Relaxed structures from a DFT study of N on O's site in HfO2 (P21/c); at a 3-fold site of O

They can include metastable forms, forms that only their symmetry keeps from distorting, and reference structures, such as a clean host or a free molecule. Many lattices were held, and may come from another functional. Learned potentials proposed many of the starting structures, and made any amorphous part.

A supercell with the defect (32 Hf, 1 N and 63 O atoms, charge +2, net moment 1 μB), relaxed in r2SCAN:
96
Lattice="1.7293 0 -10.4475 9.3624 0 5.2101 -5.1136 -10.3633 0.0068" pbc="T T T"
Hf 0.358 -2.422 -9.368
Hf -2.629 -10.32 -8.941
N -1.296 -8.656 -8.72
O -0.731 -6.018 -8.623
O 4.317 -0.841 -8.638
O 1.156 -9.023 -7.917
O 1.053 -3.827 -7.927
O 1.584 -6.494 -7.7
O 1.543 -1.325 -7.698
O -1.456 -9.098 -7.397
O 3.382 -4.268 -7.033
Hf 5.07 -5.366 -6.759
Hf 5.196 -0.239 -6.757
Hf -0.035 -5.378 -6.73
Hf 2.241 -7.993 -6.286
Hf 2.192 -2.796 -6.285
Hf 7.304 -2.833 -6.33
O 3.964 -6.915 -6.027
O -1.256 -6.825 -5.972
O 3.862 -1.579 -6.019
O 0.655 -9.12 -5.339
O 5.909 -9.118 -5.328
O 0.63 -3.922 -5.32
O 5.718 -3.924 -5.344
O 1.108 -6.455 -5.109
O 6.27 -6.458 -5.121
O 6.239 -1.267 -5.136
O 1.097 -1.246 -5.105
O -2.102 -8.786 -4.582
O 2.985 -8.66 -4.412
O 2.943 -3.451 -4.426
O 8.025 -3.467 -4.44
Hf -0.455 -7.568 -4.151
Hf 4.683 -7.55 -4.127
Hf -0.456 -2.394 -4.131
Hf 4.653 -2.353 -4.135
Hf -3.358 -10.161 -3.695
Hf 1.766 -10.153 -3.695
Hf 1.753 -4.972 -3.704
Hf 6.871 -4.966 -3.701
O 3.487 -6.052 -3.442
O 3.458 -0.882 -3.381
O 8.614 -0.864 -3.429
O -1.717 -6.178 -3.336
O 0.182 -9.033 -2.724
O 5.354 -9.047 -2.688
O 0.157 -3.884 -2.713
O 5.298 -3.837 -2.734
O 0.66 -6.52 -2.509
O 5.787 -6.499 -2.52
O 0.684 -1.351 -2.508
O 5.792 -1.327 -2.516
O -2.63 -9.453 -1.77
O 2.49 -9.498 -1.804
O 2.495 -4.312 -1.824
O 7.614 -4.294 -1.824
Hf -0.917 -5.449 -1.501
Hf 4.205 -5.374 -1.549
Hf 4.211 -0.207 -1.523
Hf 9.305 -0.214 -1.51
Hf 1.309 -7.988 -1.107
Hf 6.37 -7.901 -1.056
Hf 1.308 -2.832 -1.105
Hf 6.427 -2.803 -1.1
O 3.044 -6.906 -0.835
O 3.019 -1.706 -0.801
O 8.151 -1.729 -0.808
O -2.115 -6.991 -0.655
O -0.275 -9.09 -0.084
O 4.858 -9.087 -0.113
O -0.266 -3.944 -0.107
O 4.857 -3.921 -0.12
O 0.275 -6.417 0.103
O 5.36 -6.441 0.087
O 0.197 -1.313 0.084
O 5.354 -1.249 0.101
O 2.05 -8.631 0.793
O 7.19 -3.486 0.798
O 2.058 -3.439 0.794
Hf 3.744 -7.547 1.057
Hf 3.779 -2.369 1.059
Hf -1.19 -7.5 1.187
Hf 0.921 -10.151 1.511
Hf 6.01 -4.956 1.512
Hf 0.896 -4.926 1.524
O 2.603 -6.026 1.796
O 7.74 -0.875 1.791
O 4.429 -9.02 2.465
O 4.444 -3.841 2.483
O 4.896 -6.508 2.68
O 4.923 -1.332 2.711
O 1.689 -9.496 3.425
O 6.733 -4.365 3.423
Hf 8.477 -0.24 3.666
Hf 5.516 -7.908 4.012
O 7.284 -1.744 4.383

A supercell with the defect (32 Hf, 1 N and 63 O atoms, charge +2, net moment 1 μB), relaxed in HSE06:
96
Lattice="1.7293 0 -10.4475 9.3624 0 5.2101 -5.1136 -10.3633 0.0068" pbc="T T T"
Hf -2.629 -10.327 -8.938
N -1.285 -8.678 -8.718
O -0.74 -6.03 -8.608
O 4.305 -0.864 -8.613
O 1.165 -9.026 -7.923
O 1.064 -3.829 -7.936
O 1.572 -6.494 -7.695
O 1.535 -1.321 -7.69
O -1.449 -9.092 -7.41
O 3.392 -4.252 -7.052
Hf 5.065 -5.366 -6.76
Hf 5.194 -0.245 -6.753
Hf -0.04 -5.377 -6.731
Hf 2.245 -7.996 -6.287
Hf 2.198 -2.796 -6.286
Hf 7.308 -2.835 -6.332
O 3.95 -6.897 -6.008
O -1.264 -6.814 -5.959
O 3.858 -1.572 -6.002
O 5.729 -3.924 -5.352
O 0.667 -9.121 -5.344
O 5.927 -9.121 -5.333
O 0.64 -3.92 -5.328
O 1.096 -6.457 -5.103
O 6.259 -6.462 -5.116
O 6.228 -1.27 -5.13
O 1.087 -1.246 -5.098
O -2.099 -8.791 -4.591
O 8.036 -3.487 -4.46
O 3 -8.679 -4.433
O 2.953 -3.466 -4.445
Hf -0.461 -7.568 -4.15
Hf 9.713 -2.424 -4.158
Hf 4.679 -7.548 -4.127
Hf -0.46 -2.392 -4.132
Hf 4.649 -2.353 -4.135
Hf -3.353 -10.159 -3.696
Hf 1.771 -10.152 -3.694
Hf 1.755 -4.97 -3.706
Hf 6.875 -4.967 -3.702
O 3.475 -6.068 -3.425
O 3.448 -0.895 -3.366
O 8.602 -0.883 -3.41
O -1.722 -6.187 -3.324
O 0.193 -9.034 -2.731
O 5.366 -9.049 -2.693
O 0.169 -3.884 -2.721
O 5.308 -3.839 -2.742
O 0.649 -6.519 -2.502
O 5.776 -6.496 -2.515
O 0.673 -1.347 -2.501
O 5.781 -1.325 -2.51
O 2.503 -9.479 -1.823
O -2.621 -9.439 -1.785
O 2.506 -4.293 -1.845
O 7.625 -4.277 -1.842
Hf 4.199 -5.372 -1.551
Hf -0.92 -5.449 -1.502
Hf 4.206 -0.207 -1.523
Hf 9.301 -0.213 -1.509
Hf 1.312 -7.988 -1.107
Hf 6.37 -7.894 -1.052
Hf 1.312 -2.832 -1.106
Hf 6.432 -2.803 -1.101
O 3.032 -6.887 -0.817
O 3.006 -1.687 -0.782
O 8.138 -1.709 -0.788
O -2.121 -6.984 -0.646
O -0.265 -9.088 -0.091
O 4.867 -9.084 -0.12
O -0.255 -3.943 -0.116
O 4.868 -3.92 -0.128
O 0.263 -6.418 0.11
O 5.352 -6.445 0.091
O 0.185 -1.315 0.094
O 5.341 -1.251 0.108
O 2.063 -8.65 0.772
O 2.071 -3.46 0.772
O 7.201 -3.501 0.779
Hf 3.739 -7.547 1.056
Hf 3.774 -2.368 1.059
Hf -1.195 -7.497 1.19
Hf 0.924 -10.15 1.51
Hf 6.017 -4.955 1.511
Hf 0.9 -4.925 1.522
O 2.591 -6.044 1.813
O 7.727 -0.893 1.811
O 4.44 -9.019 2.459
O 4.456 -3.843 2.475
O 4.887 -6.506 2.686
O 4.915 -1.331 2.72
O 1.703 -9.477 3.405
O 6.744 -4.35 3.404
Hf 8.471 -0.242 3.666
Hf 5.518 -7.907 4.007
O 7.272 -1.728 4.401

A supercell with the defect (32 Hf, 1 N and 63 O atoms, charge +2, net moment 1 μB), relaxed in PBEsol:
96
Lattice="1.7293 0 -10.4475 9.3624 0 5.2101 -5.1136 -10.3633 0.0068" pbc="T T T"
Hf 0.362 -2.415 -9.366
Hf -2.63 -10.31 -8.943
N -1.289 -8.658 -8.719
O -0.738 -6.024 -8.622
O 4.315 -0.841 -8.632
O 1.155 -9.025 -7.912
O 1.053 -3.829 -7.926
O 1.582 -6.496 -7.701
O 1.542 -1.327 -7.701
O -1.445 -9.091 -7.405
O 3.383 -4.271 -7.033
Hf 5.073 -5.371 -6.759
Hf 5.201 -0.244 -6.754
Hf -0.033 -5.384 -6.73
Hf 2.239 -7.998 -6.285
Hf 2.19 -2.801 -6.287
Hf 7.303 -2.838 -6.33
O 3.961 -6.916 -6.026
O -1.258 -6.828 -5.973
O 3.863 -1.583 -6.019
O 0.656 -9.121 -5.333
O 5.906 -9.117 -5.33
O 0.63 -3.923 -5.319
O 5.719 -3.924 -5.341
O 1.106 -6.455 -5.111
O 6.267 -6.455 -5.126
O 6.24 -1.267 -5.136
O 1.097 -1.245 -5.108
O -2.1 -8.785 -4.583
O 2.988 -8.66 -4.412
O 2.945 -3.451 -4.427
O 8.03 -3.469 -4.44
Hf -0.454 -7.563 -4.149
Hf 4.686 -7.545 -4.127
Hf -0.452 -2.389 -4.131
Hf 4.655 -2.348 -4.136
Hf -3.36 -10.154 -3.696
Hf 1.764 -10.147 -3.693
Hf 1.75 -4.967 -3.704
Hf 6.866 -4.96 -3.702
O 3.485 -6.051 -3.442
O 3.456 -0.88 -3.381
O 8.612 -0.863 -3.427
O -1.717 -6.175 -3.337
O 0.183 -9.032 -2.721
O 5.356 -9.044 -2.686
O 0.158 -3.883 -2.711
O 5.298 -3.835 -2.732
O 0.659 -6.521 -2.512
O 5.786 -6.497 -2.523
O 0.684 -1.352 -2.511
O 5.79 -1.326 -2.517
O -2.629 -9.452 -1.774
O 2.493 -9.497 -1.803
O 2.497 -4.312 -1.826
O 7.616 -4.295 -1.825
Hf -0.915 -5.455 -1.5
Hf 4.206 -5.378 -1.549
Hf 4.211 -0.211 -1.522
Hf 9.308 -0.219 -1.51
Hf 1.305 -7.992 -1.106
Hf 6.366 -7.903 -1.055
Hf 1.305 -2.836 -1.106
Hf 6.425 -2.808 -1.1
O 3.042 -6.906 -0.835
O 3.015 -1.705 -0.799
O 8.149 -1.729 -0.806
O -2.116 -6.993 -0.657
O -0.273 -9.091 -0.082
O 4.859 -9.088 -0.111
O -0.265 -3.944 -0.106
O 4.857 -3.922 -0.117
O 0.275 -6.416 0.1
O 5.36 -6.44 0.083
O 0.198 -1.31 0.081
O 5.352 -1.249 0.1
O 2.052 -8.63 0.792
O 7.193 -3.484 0.796
O 2.059 -3.44 0.793
Hf 3.745 -7.542 1.057
Hf 3.779 -2.364 1.06
Hf -1.195 -7.504 1.189
Hf 0.919 -10.147 1.511
Hf 0.891 -4.925 1.522
Hf 6.009 -4.95 1.512
O 2.601 -6.025 1.797
O 7.738 -0.876 1.792
O 4.428 -9.019 2.465
O 4.445 -3.841 2.485
O 4.895 -6.509 2.675
O 4.924 -1.335 2.711
O 1.689 -9.496 3.423
O 6.735 -4.364 3.42
Hf 8.479 -0.245 3.665
Hf 5.512 -7.911 4.012
O 7.283 -1.744 4.385

A supercell with the defect (32 Hf, 1 N and 63 O atoms, charge +2, net moment 1 μB), relaxed in RPBE:
96
Lattice="1.7293 0 -10.4475 9.3624 0 5.2101 -5.1136 -10.3633 0.0068" pbc="T T T"
Hf 0.365 -2.417 -9.367
Hf -2.624 -10.308 -8.949
N -1.308 -8.627 -8.724
O -0.717 -5.996 -8.651
O 4.339 -0.805 -8.673
O 1.148 -9.02 -7.911
O 1.038 -3.822 -7.917
O 1.6 -6.496 -7.706
O 1.561 -1.327 -7.707
O -1.453 -9.087 -7.4
O 3.364 -4.298 -6.999
Hf 5.076 -5.368 -6.757
Hf 5.202 -0.235 -6.762
Hf -0.031 -5.38 -6.731
Hf 2.24 -7.992 -6.285
Hf 2.187 -2.796 -6.284
Hf 7.302 -2.832 -6.328
O 3.992 -6.954 -6.062
O -1.248 -6.839 -5.988
O 3.868 -1.586 -6.045
O 0.641 -9.122 -5.332
O 5.885 -9.115 -5.322
O 0.616 -3.928 -5.311
O 5.702 -3.924 -5.334
O 1.122 -6.453 -5.119
O 6.286 -6.453 -5.125
O 6.253 -1.263 -5.145
O 1.109 -1.242 -5.114
O -2.105 -8.783 -4.57
O 2.961 -8.623 -4.375
O 2.924 -3.422 -4.396
O 8.003 -3.429 -4.403
Hf -0.451 -7.568 -4.152
Hf 4.689 -7.553 -4.125
Hf -0.451 -2.396 -4.131
Hf 4.656 -2.351 -4.136
Hf -3.364 -10.161 -3.691
Hf 1.762 -10.152 -3.694
Hf 1.751 -4.973 -3.703
Hf 6.866 -4.963 -3.699
O 3.509 -6.019 -3.477
O 8.64 -0.825 -3.465
O -1.711 -6.166 -3.352
O 3.471 -0.862 -3.4
O 0.167 -9.032 -2.716
O 5.342 -9.045 -2.677
O 0.138 -3.885 -2.705
O 5.282 -3.832 -2.724
O 0.674 -6.525 -2.52
O 5.799 -6.502 -2.526
O 0.699 -1.36 -2.517
O 5.807 -1.331 -2.525
O 2.466 -9.536 -1.767
O 2.472 -4.349 -1.79
O 7.594 -4.324 -1.795
O -2.648 -9.479 -1.738
Hf -0.915 -5.451 -1.5
Hf 4.209 -5.376 -1.548
Hf 4.213 -0.209 -1.521
Hf 9.309 -0.216 -1.511
Hf 1.305 -7.989 -1.107
Hf 6.365 -7.905 -1.053
Hf 1.303 -2.835 -1.104
Hf 6.424 -2.804 -1.1
O 3.067 -6.944 -0.87
O 8.175 -1.766 -0.843
O 3.038 -1.74 -0.831
O -2.101 -7.009 -0.674
O -0.289 -9.095 -0.078
O 4.846 -9.092 -0.102
O -0.281 -3.948 -0.097
O 4.841 -3.926 -0.109
O 0.291 -6.413 0.092
O 5.37 -6.436 0.083
O 0.213 -1.305 0.071
O 5.369 -1.247 0.092
O 2.024 -8.593 0.829
O 7.171 -3.457 0.83
O 2.032 -3.402 0.831
Hf 3.745 -7.546 1.059
Hf 3.781 -2.37 1.058
Hf -1.189 -7.507 1.181
Hf 0.918 -10.153 1.51
Hf 6.005 -4.955 1.516
Hf 0.89 -4.927 1.526
O 2.626 -5.989 1.762
O 7.765 -0.84 1.755
O 4.413 -9.019 2.475
O 4.429 -3.837 2.493
O 4.907 -6.515 2.672
O 4.937 -1.337 2.702
O 1.663 -9.535 3.463
O 6.709 -4.396 3.457
Hf 8.482 -0.24 3.665
Hf 5.513 -7.911 4.021
O 7.308 -1.779 4.349
